Relaxed point defects in AgO15Sc6Ga3Au2 (P-6m2)

Each is one defect in a periodic cell, named by the atoms that it adds and removes. Nearby atoms may have rearranged, and its site needn't be the most stable one. Unless it was free, the lattice is the bulk crystal's, which may come from another functional.

Ag in place of one O atom (Ag10Au18Ga27O134Sc54, charge -3), loosely relaxed in r2SCAN:
243
Lattice="9.7847 0 0 4.8924 8.4738 0 0 0 36.0275" pbc="T T T"
Ag 3.233 1.959 0.022
Ag 8.075 3.801 0.034
Ag 5.058 4.692 0.036
Ag 5.855 7.852 0.046
Ag 10.283 2.155 0.21
Ag 8.121 0.84 0.637
O 3.324 1.953 2.162
O 8.166 4.81 2.22
O 11.354 4.776 2.151
O 9.788 7.526 2.229
O 4.893 4.656 2.264
O 6.425 7.589 2.283
O 6.402 1.916 2.461
O 13.103 7.656 2.462
Sc 3.243 0.018 3.03
Sc 13.031 5.703 3.003
Sc 1.705 2.915 3.05
Sc 8.021 2.939 3.097
Sc 6.517 5.687 3.055
Sc 6.487 0.028 3.229
Sc 9.749 5.699 3.227
Sc 4.883 2.853 3.366
Sc 4.89 8.343 3.517
O 9.786 3.623 4.129
O 1.664 1.09 4.176
O 8.191 1.128 4.237
O 3.117 3.859 4.22
O 11.466 6.579 4.239
O 8.05 6.688 4.238
O 4.763 0.851 4.273
O 6.62 3.893 4.27
O 4.88 6.434 4.292
O 4.881 2.861 5.919
O 9.752 5.63 5.95
O 4.9 8.46 5.921
Ga 1.617 0.974 6.1
Ga 4.871 0.966 6.146
Ga 8.162 0.973 6.129
Ga 3.248 3.789 6.124
Ga 9.772 3.766 6.06
Ga 8.145 6.609 6.121
Ga 11.383 6.587 6.124
O 6.525 0.023 6.215
Ga 6.51 3.796 6.16
Ga 4.879 6.583 6.183
O 3.223 0.025 6.407
O 8.149 2.86 6.4
O 11.399 2.85 6.36
O 6.52 5.671 6.426
O 13.023 5.658 6.417
O 1.491 0.909 8.086
O 8.223 0.88 8.085
O 4.911 1.064 8.09
O 3.352 3.707 8.097
O 6.397 3.716 8.108
O 9.781 3.897 8.091
O 8.25 6.551 8.099
O 11.29 6.588 8.086
O 4.874 6.728 8.121
Sc 3.239 0.017 8.887
Sc 8.147 2.842 8.893
Sc 11.392 2.841 8.91
Sc 6.514 5.665 8.925
Sc 13.021 5.66 8.905
Sc 6.508 0.015 8.991
Sc 9.77 0.018 9.291
Sc 4.874 2.839 9.297
Sc 9.765 5.661 9.268
O 3.172 1.844 10.047
O 11.478 4.694 10.049
O 6.59 1.87 10.067
O 9.762 1.982 10.053
O 8.067 4.678 10.05
O 4.874 4.806 10.055
O 6.588 7.516 10.05
O 12.962 7.498 10.069
O 9.759 7.63 10.064
Au 3.173 1.841 12.074
Au 6.6 1.866 12.09
Au 9.785 1.969 12.078
Au 8.068 4.669 12.077
Au 11.488 4.69 12.075
Au 4.892 4.799 12.08
Au 6.597 7.512 12.077
Au 12.964 7.494 12.093
Au 9.78 7.62 12.087
O 3.18 1.84 14.116
O 6.599 1.841 14.128
O 9.784 1.972 14.119
O 8.073 4.664 14.119
O 11.491 4.668 14.117
O 4.891 4.798 14.121
O 6.598 7.492 14.119
O 12.964 7.489 14.13
O 9.786 7.623 14.126
Sc 9.782 0 14.847
Sc 4.888 2.825 14.845
Sc 9.781 5.649 14.845
Sc 3.258 0.001 15.212
Sc 6.519 0.001 15.223
Sc 8.151 2.826 15.215
Sc 11.412 2.826 15.208
Sc 6.52 5.65 15.212
Sc 13.043 5.649 15.218
O 1.521 0.882 16.079
O 8.264 0.882 16.081
O 4.886 1.071 16.08
O 3.367 3.703 16.078
O 6.413 3.706 16.08
O 9.784 3.893 16.078
O 8.26 6.53 16.078
O 11.304 6.527 16.081
O 4.892 6.718 16.079
O 3.262 0.001 17.829
O 6.523 0.002 17.821
O 8.154 2.828 17.829
O 11.416 2.827 17.83
O 3.262 5.65 17.824
O 6.524 5.651 17.827
Ga 1.63 0.943 18.011
Ga 4.892 0.944 18.011
Ga 8.154 0.943 18.012
Ga 3.262 3.766 18.011
Ga 6.523 3.768 18.012
Ga 9.785 3.769 18.011
Ga 4.893 6.593 18.011
Ga 8.154 6.591 18.011
Ga 11.415 6.592 18.013
O 0.001 0.002 18.294
O 4.893 2.827 18.293
O 9.785 5.651 18.294
O 4.894 0.82 19.936
O 1.737 1.004 19.937
O 8.047 1.002 19.936
O 9.785 3.645 19.937
O 3.156 3.827 19.936
O 6.629 3.829 19.937
O 4.893 6.469 19.936
O 8.048 6.651 19.937
O 11.521 6.654 19.936
Sc -0.001 0 20.721
Sc 4.891 2.825 20.721
Sc 9.783 5.649 20.722
Sc 3.26 0 21.076
Sc 6.522 -0.001 21.084
Sc 1.63 2.824 21.082
Sc 8.153 2.826 21.076
Sc 3.261 5.649 21.076
Sc 6.523 5.648 21.084
O 9.783 1.796 21.905
O 3.34 1.929 21.904
O 6.448 1.927 21.903
O 4.891 4.622 21.904
O 8.233 4.753 21.907
O 11.341 4.751 21.904
O 9.783 7.445 21.904
O 6.448 7.576 21.904
O 13.125 7.578 21.903
Au 6.509 1.931 23.95
Au 9.745 1.82 23.954
Au 3.35 1.878 23.953
Au 4.858 4.646 23.952
Au 8.24 4.699 23.956
Au 11.403 4.762 23.951
Au 9.752 7.473 23.952
Au 13.128 7.531 23.951
Au 6.507 7.585 23.952
O 3.358 1.831 25.97
O 9.73 1.829 25.972
O 6.551 1.942 25.967
O 4.841 4.654 25.968
O 8.248 4.652 25.972
O 11.442 4.778 25.968
O 9.741 7.484 25.969
O 13.134 7.486 25.967
O 6.545 7.601 25.969
Sc 1.65 2.809 26.767
Sc 6.546 5.635 26.788
Sc 11.436 8.459 26.761
Sc 4.915 2.812 27.123
Sc 8.175 2.814 27.128
Sc 3.284 5.636 27.117
Sc 9.802 5.635 27.134
Sc 4.918 8.458 27.132
Sc 8.173 8.456 27.129
O 5.02 0.873 27.942
O 8.074 0.867 27.941
O 1.655 1.048 27.931
O 3.188 3.698 27.937
O 9.912 3.696 27.931
O 6.541 3.849 27.915
O 4.995 6.525 27.916
O 8.093 6.529 27.912
O 11.443 6.697 27.941
O 8.177 2.829 29.64
O 9.792 5.637 29.638
O 4.935 8.45 29.644
O 8.17 8.446 29.635
O 4.925 2.82 29.671
O 3.298 5.637 29.672
Ga 1.662 0.928 29.929
Ga 4.907 0.926 29.906
Ga 8.19 0.932 29.897
Ga 3.281 3.749 29.917
Ga 6.554 3.771 29.928
Ga 9.81 3.756 29.926
O 6.562 5.642 29.932
Ga 4.938 6.57 29.926
Ga 8.173 6.575 29.944
Ga 11.436 6.571 29.905
O 1.65 2.809 30.064
O 11.44 8.462 30.129
O 1.686 0.837 31.827
O 4.742 0.976 31.783
O 8.334 1.013 31.759
O 6.559 3.734 31.814
O 3.353 3.789 31.813
O 9.738 3.815 31.822
O 11.402 6.407 31.781
O 4.905 6.593 31.813
O 8.232 6.614 31.843
Sc 11.447 8.463 32.639
Sc 1.631 2.8 32.767
Sc 4.931 2.808 32.91
Sc 3.289 5.646 32.906
Sc 6.559 5.639 32.905
Sc 0.031 0.002 32.963
Sc 8.193 2.806 32.972
Sc 9.792 5.643 33.002
Sc 8.181 8.447 33.02
O 6.544 1.777 33.619
O 13 7.564 33.635
O 9.887 1.909 33.823
O 4.941 4.704 33.844
O 9.873 7.551 33.835
O 3.251 1.901 33.926
O 11.434 4.643 33.889
O 8.156 4.71 33.901
O 6.548 7.491 33.905
Ag 13.088 6.773 35.833
Ag 5.926 2.099 35.863
Ag 11.352 4.698 36.023
Ag 10.481 7.773 36.022

Ag in place of one O atom (Ag10Au18Ga27O134Sc54, charge +2, atomic moments summing to 0.7 μB), relaxed in r2SCAN:
243
Lattice="9.7847 0 0 4.8924 8.4738 0 0 0 36.0275" pbc="T T T"
Ag 4.845 4.654 -0.002
O 3.365 1.925 2.008
O 9.709 1.884 1.97
O 6.503 7.491 1.976
O 13.028 7.509 2.021
O 6.488 1.905 2.107
O 4.876 4.66 2.109
O 8.208 4.722 2.103
O 11.376 4.796 2.057
O 9.815 7.455 2.057
Sc 11.413 2.87 2.771
Sc 8.195 8.444 2.852
Sc 14.633 8.446 2.911
Sc 6.514 0.001 3.009
Sc 8.149 2.821 3.022
Sc 3.261 5.639 3.045
Sc 6.527 5.642 2.983
Sc 4.888 2.81 3.218
Sc 9.773 5.644 3.243
O 1.645 0.985 3.741
O 4.872 0.841 4.108
O 8.144 0.926 4.1
O 9.836 3.648 4.093
O 3.147 3.75 4.093
O 6.589 3.819 4.127
O 4.909 6.594 4.077
O 11.479 6.648 4.124
O 8.073 6.658 4.089
Ga 1.648 1.06 5.503
O 9.757 5.648 5.846
O 0.099 0.065 5.937
O 4.89 2.812 5.887
O 3.152 0.075 6.044
Ga 3.263 3.757 6.046
Ga 6.525 3.768 6.045
Ga 9.791 3.755 6.034
Ga 4.902 6.62 6.012
Ga 11.416 6.59 6.033
Ga 4.852 0.939 6.095
Ga 8.191 0.93 6.051
O 3.295 5.649 6.141
Ga 8.152 6.631 6.053
O 1.635 2.752 6.216
O 8.161 2.806 6.214
O 6.525 0.032 6.277
O 6.529 5.675 6.253
Ag 1.532 0.178 7.807
O 3.313 3.72 8.006
O 6.451 3.718 7.995
O 9.824 3.835 7.996
O 11.349 6.5 7.957
O 4.876 6.748 8.049
O 4.791 0.946 8.078
O 8.298 0.851 8.08
O 8.242 6.69 8.057
Sc 11.421 8.458 8.776
Sc 8.156 2.809 8.895
Sc 3.277 5.64 8.894
Sc 6.527 5.655 8.88
Sc 11.432 2.918 9.041
Sc 9.789 5.622 9.125
Sc 4.918 2.834 9.169
Sc 8.359 8.434 9.542
Sc 14.454 8.437 9.704
O 6.581 1.824 9.957
O 9.804 1.977 10.022
O 8.102 4.688 9.953
O 11.474 4.694 10.011
O 4.909 4.778 9.973
O 3.216 1.927 10.064
O 12.811 7.398 10.059
O 6.535 7.515 10.067
O 10 7.479 10.088
Au 6.586 1.856 12.025
Au 8.09 4.673 12.02
Au 4.911 4.77 12.037
Au 3.2 1.875 12.113
Au 9.811 1.985 12.077
Au 11.473 4.671 12.071
Au 12.891 7.433 12.102
Au 6.588 7.5 12.113
Au 9.868 7.559 12.123
O 3.185 1.83 14.124
O 6.587 1.837 14.062
O 9.794 1.954 14.093
O 8.085 4.668 14.056
O 11.48 4.662 14.095
O 4.891 4.78 14.07
O 6.598 7.497 14.123
O 12.976 7.489 14.11
O 9.774 7.614 14.128
Sc 4.894 2.82 14.882
Sc 9.776 5.638 14.899
Sc 4.89 8.47 14.911
Sc 6.52 0.001 15.248
Sc 8.146 2.822 15.193
Sc 3.261 5.639 15.234
Sc 6.52 5.637 15.214
Sc 11.412 2.822 15.25
Sc 8.152 8.469 15.277
O 1.521 0.885 16.088
O 8.249 0.895 16.071
O 4.902 1.064 16.081
O 3.366 3.708 16.073
O 6.431 3.704 16.063
O 9.77 3.873 16.069
O 8.246 6.513 16.079
O 11.317 6.527 16.076
O 4.894 6.693 16.073
O 8.153 2.824 17.844
O 11.416 2.828 17.821
O 3.262 5.648 17.828
O 6.521 5.644 17.84
O 8.156 8.471 17.808
O 11.418 8.471 17.824
Ga 1.631 0.942 18.045
Ga 4.895 0.941 18.042
Ga 8.153 0.945 18.038
Ga 3.262 3.767 18.039
Ga 6.526 3.765 18.033
Ga 9.781 3.763 18.036
Ga 4.892 6.585 18.038
Ga 8.151 6.586 18.04
Ga 11.418 6.588 18.039
O 4.895 2.826 18.274
O 9.786 5.646 18.274
O 4.89 8.471 18.272
O 4.888 0.825 19.961
O 1.732 0.994 19.962
O 8.054 0.992 19.964
O 9.786 3.651 19.963
O 3.163 3.819 19.963
O 6.62 3.819 19.965
O 4.888 6.476 19.963
O 8.058 6.65 19.962
O 11.513 6.644 19.963
Sc 4.891 2.822 20.767
Sc 9.783 5.645 20.766
Sc 4.889 8.469 20.767
Sc 1.629 2.822 21.097
Sc 8.151 2.821 21.098
Sc 3.26 5.645 21.103
Sc 6.521 5.644 21.09
Sc 8.152 8.47 21.109
Sc 11.414 8.469 21.096
O 9.784 1.799 21.949
O 3.333 1.923 21.954
O 6.451 1.919 21.953
O 4.892 4.625 21.952
O 8.225 4.747 21.951
O 11.343 4.744 21.953
O 9.785 7.448 21.952
O 6.45 7.568 21.951
O 13.117 7.57 21.953
Au 3.27 1.921 23.996
Au 6.483 1.86 23.995
Au 9.819 1.862 23.99
Au 4.929 4.686 23.993
Au 8.161 4.743 23.994
Au 11.378 4.684 23.994
Au 6.485 7.51 23.991
Au 9.821 7.514 23.992
Au 13.054 7.566 23.994
O 6.521 1.808 26.031
O 3.201 1.917 26.03
O 9.85 1.915 26.025
O 11.412 4.634 26.029
O 4.957 4.74 26.029
O 8.095 4.742 26.029
O 6.521 7.457 26.026
O 9.85 7.564 26.027
O 12.985 7.565 26.028
Sc 4.892 2.821 26.922
Sc 8.153 2.821 26.903
Sc 3.26 5.645 26.906
Sc 9.784 5.646 26.922
Sc 4.891 8.469 26.907
Sc 8.154 8.469 26.898
Sc 1.63 2.822 27.211
Sc 6.523 5.645 27.212
Sc 11.414 8.469 27.213
O 1.631 0.838 28.021
O 4.803 0.981 28.019
O 8.244 0.988 28.021
O 6.529 3.667 28.018
O 3.344 3.815 28.017
O 9.699 3.806 28.017
O 11.42 6.493 28.016
O 4.809 6.641 28.02
O 8.235 6.644 28.017
O 1.633 2.827 29.737
O 6.526 5.647 29.735
O 11.416 8.472 29.733
Ga 1.634 0.937 29.951
Ga 4.892 0.944 29.96
Ga 8.156 0.945 29.956
Ga 3.267 3.768 29.96
Ga 6.524 3.762 29.962
Ga 9.782 3.769 29.959
Ga 4.888 6.587 29.956
Ga 8.16 6.589 29.958
Ga 11.416 6.586 29.961
O 4.894 2.825 30.094
O 8.155 2.827 30.118
O 9.788 5.649 30.09
O 13.044 5.648 30.11
O 4.892 8.471 30.142
O 8.159 8.47 30.136
O 4.978 0.906 31.921
O 8.061 0.9 31.914
O 1.636 1.037 31.906
O 3.195 3.72 31.923
O 9.857 3.73 31.921
O 6.517 3.848 31.928
O 4.968 6.525 31.916
O 8.083 6.528 31.919
O 11.41 6.671 31.924
Sc 4.893 2.821 32.841
Sc 8.149 2.821 32.819
Sc 3.261 5.642 32.822
Sc 9.781 5.644 32.835
Sc 4.89 8.467 32.768
Sc 8.154 8.467 32.787
Sc 1.63 2.82 33.037
Sc 6.521 5.64 33.057
Sc 11.412 8.472 33.052
O 3.305 1.846 33.914
O 9.735 1.843 33.891
O 11.419 4.754 33.935
O 9.731 7.506 33.929
O 13.1 7.506 33.91
O 6.522 7.593 33.89
O 6.526 1.931 33.955
O 4.844 4.679 33.957
O 8.199 4.676 33.953
Ag 9.684 1.847 35.929
Ag 6.515 7.562 35.932
Ag 3.375 1.876 35.958
Ag 6.505 1.949 36.023
Ag 8.224 4.694 36.022
Ag 11.398 4.812 35.99
Ag 9.754 7.464 35.987
Ag 13.082 7.495 35.959

Ag in place of one O atom (Ag10Au18Ga27O134Sc54, charge -2, atomic moments summing to 0.7 μB), loosely relaxed in r2SCAN:
243
Lattice="9.7847 0 0 4.8924 8.4738 0 0 0 36.0275" pbc="T T T"
Ag 8.2 3.912 0.018
Ag 4.992 4.689 0.004
Ag 5.88 7.749 0.027
Ag 10.28 7.659 0.03
Ag 10.348 2.147 0.083
Ag 8.296 0.819 0.812
O 3.314 1.949 2.105
O 11.347 4.747 2.108
O 4.911 4.644 2.184
O 8.156 4.798 2.165
O 9.822 7.543 2.216
O 6.41 7.582 2.236
O 6.41 1.871 2.368
O 13.067 7.673 2.498
Sc 13.022 5.696 2.938
Sc 3.243 0.015 2.991
Sc 1.702 2.909 3.04
Sc 6.516 5.682 3.029
Sc 8.027 2.93 3.072
Sc 9.755 5.685 3.19
Sc 4.876 2.846 3.307
Sc 6.495 0.027 3.376
Sc 4.894 8.34 3.511
O 1.666 1.074 4.133
O 9.777 3.64 4.091
O 4.714 0.9 4.231
O 8.219 1.167 4.21
O 3.145 3.847 4.164
O 6.605 3.863 4.218
O 4.876 6.416 4.247
O 11.456 6.499 4.2
O 8.062 6.683 4.189
O 6.524 0.021 5.93
O 4.885 2.864 5.906
O 9.745 5.631 5.937
O 4.896 8.452 5.881
Ga 9.772 3.768 6.041
Ga 1.619 0.972 6.069
Ga 4.872 0.972 6.131
Ga 8.16 0.972 6.122
Ga 3.248 3.783 6.09
Ga 6.511 3.796 6.128
Ga 4.876 6.571 6.149
Ga 8.142 6.608 6.091
Ga 11.38 6.581 6.106
O 11.4 2.849 6.274
O 6.521 5.667 6.347
O 3.227 0.025 6.367
O 8.149 2.862 6.371
O 13.018 5.649 6.382
O 1.491 0.92 8.046
O 8.164 0.853 8.049
O 11.297 6.649 8.047
O 4.959 1.024 8.055
O 3.336 3.698 8.063
O 6.402 3.728 8.077
O 9.794 3.883 8.061
O 8.233 6.548 8.066
O 4.882 6.716 8.08
Sc 3.241 0.014 8.861
Sc 8.142 2.839 8.87
Sc 11.393 2.838 8.932
Sc 6.512 5.663 8.935
Sc 13.02 5.661 8.872
Sc 6.504 0.011 9.116
Sc 9.772 0.011 9.245
Sc 9.759 5.658 9.223
Sc 4.874 2.844 9.253
O 3.189 1.834 10.018
O 9.747 1.966 10.024
O 8.079 4.674 10.024
O 11.474 4.711 10.018
O 4.864 4.798 10.026
O 6.58 7.526 10.023
O 6.587 1.899 10.064
O 12.99 7.481 10.063
O 9.729 7.608 10.061
Au 3.181 1.841 12.055
Au 6.595 1.88 12.093
Au 9.773 1.961 12.06
Au 8.076 4.672 12.061
Au 11.479 4.697 12.056
Au 4.884 4.791 12.061
Au 6.586 7.52 12.06
Au 12.972 7.49 12.093
Au 9.764 7.61 12.09
O 3.186 1.842 14.099
O 6.595 1.841 14.128
O 9.782 1.967 14.103
O 8.078 4.667 14.104
O 11.484 4.672 14.1
O 4.89 4.791 14.104
O 6.592 7.497 14.104
O 12.963 7.495 14.128
O 9.788 7.621 14.126
Sc 9.781 0.002 14.86
Sc 4.886 2.826 14.857
Sc 9.78 5.649 14.858
Sc 3.256 0.002 15.207
Sc 6.519 0.002 15.234
Sc 8.151 2.828 15.21
Sc 11.412 2.826 15.191
Sc 13.042 5.648 15.207
Sc 6.519 5.65 15.197
O 1.527 0.889 16.079
O 8.262 0.889 16.085
O 4.881 1.068 16.083
O 3.358 3.708 16.077
O 6.419 3.714 16.08
O 9.786 3.885 16.077
O 8.25 6.533 16.078
O 11.311 6.524 16.085
O 4.892 6.709 16.079
O 3.26 0.001 17.847
O 6.522 0.003 17.826
O 8.153 2.83 17.845
O 3.263 5.651 17.847
O 6.523 5.653 17.85
O 11.415 2.828 17.85
Ga 1.63 0.945 18.018
Ga 4.89 0.945 18.02
Ga 8.154 0.945 18.021
Ga 3.261 3.767 18.017
Ga 6.523 3.771 18.02
Ga 9.785 3.769 18.017
Ga 4.893 6.593 18.018
Ga 8.152 6.592 18.018
Ga 11.415 6.592 18.021
O 0.001 0.003 18.292
O 4.893 2.829 18.292
O 9.783 5.652 18.292
O 4.896 0.827 19.949
O 8.05 0.999 19.949
O 11.514 6.655 19.95
O 1.73 1.003 19.951
O 9.784 3.654 19.951
O 3.161 3.825 19.951
O 6.623 3.827 19.952
O 4.892 6.478 19.95
O 8.054 6.649 19.951
Sc 9.784 0.001 20.74
Sc 4.891 2.826 20.741
Sc 9.782 5.65 20.741
Sc 3.259 0.001 21.079
Sc 6.521 0.001 21.093
Sc 8.152 2.827 21.08
Sc 11.414 2.826 21.087
Sc 6.522 5.65 21.087
Sc 13.045 5.651 21.078
O 9.783 1.803 21.924
O 3.336 1.927 21.925
O 6.452 1.927 21.925
O 4.89 4.628 21.924
O 8.227 4.752 21.927
O 11.345 4.751 21.924
O 9.781 7.453 21.925
O 6.452 7.575 21.923
O 13.121 7.577 21.923
Au 9.753 1.828 23.971
Au 3.346 1.883 23.972
Au 6.511 1.935 23.969
Au 4.858 4.65 23.969
Au 8.24 4.702 23.974
Au 11.404 4.762 23.969
Au 9.75 7.477 23.971
Au 13.132 7.536 23.968
Au 6.512 7.588 23.969
O 3.353 1.835 25.995
O 9.731 1.835 25.995
O 6.549 1.951 25.993
O 4.838 4.66 25.992
O 8.247 4.656 25.996
O 11.439 4.781 25.992
O 9.736 7.487 25.994
O 13.135 7.488 25.991
O 6.545 7.606 25.993
Sc 1.649 2.815 26.781
Sc 6.545 5.64 26.792
Sc 11.434 8.464 26.778
Sc 4.913 2.816 27.13
Sc 8.173 2.818 27.138
Sc 3.282 5.641 27.124
Sc 9.8 5.641 27.141
Sc 4.915 8.463 27.131
Sc 8.173 8.461 27.138
O 6.537 3.862 27.949
O 8.083 6.53 27.948
O 5.017 0.879 27.965
O 8.078 0.871 27.964
O 1.651 1.051 27.963
O 3.185 3.703 27.965
O 9.912 3.701 27.96
O 5.001 6.529 27.951
O 11.44 6.698 27.964
O 4.921 2.82 29.712
O 8.175 2.828 29.675
O 3.29 5.644 29.713
O 9.794 5.644 29.681
O 4.926 8.458 29.705
O 8.176 8.453 29.68
Ga 1.661 0.932 29.935
Ga 4.911 0.93 29.929
Ga 8.18 0.935 29.915
Ga 3.28 3.756 29.929
Ga 6.551 3.77 29.938
Ga 9.805 3.761 29.934
Ga 4.935 6.573 29.933
Ga 11.432 6.579 29.925
O 6.562 5.642 30.032
Ga 8.174 6.58 29.955
O 1.648 2.816 30.126
O 11.438 8.464 30.147
O 1.692 0.832 31.842
O 4.772 0.976 31.825
O 8.29 1.024 31.797
O 6.558 3.705 31.842
O 3.364 3.801 31.835
O 9.724 3.826 31.839
O 11.398 6.436 31.819
O 4.889 6.596 31.836
O 8.246 6.626 31.873
Sc 1.633 2.808 32.723
Sc 11.449 8.469 32.686
Sc 4.926 2.812 32.933
Sc 6.556 5.642 32.867
Sc 3.286 5.654 32.927
Sc 0.026 0.004 32.958
Sc 8.19 2.809 32.987
Sc 9.793 5.645 33.015
Sc 8.178 8.451 33.031
O 6.534 1.8 33.747
O 13.005 7.575 33.667
O 9.897 1.915 33.812
O 3.254 1.907 33.928
O 11.434 4.636 33.886
O 4.954 4.705 33.872
O 8.146 4.711 33.918
O 6.537 7.49 33.914
O 9.868 7.555 33.892
Ag 6.082 2.043 35.95
Ag 13.015 6.815 35.853
Ag 3.303 1.955 36.02
Ag 11.357 4.692 36
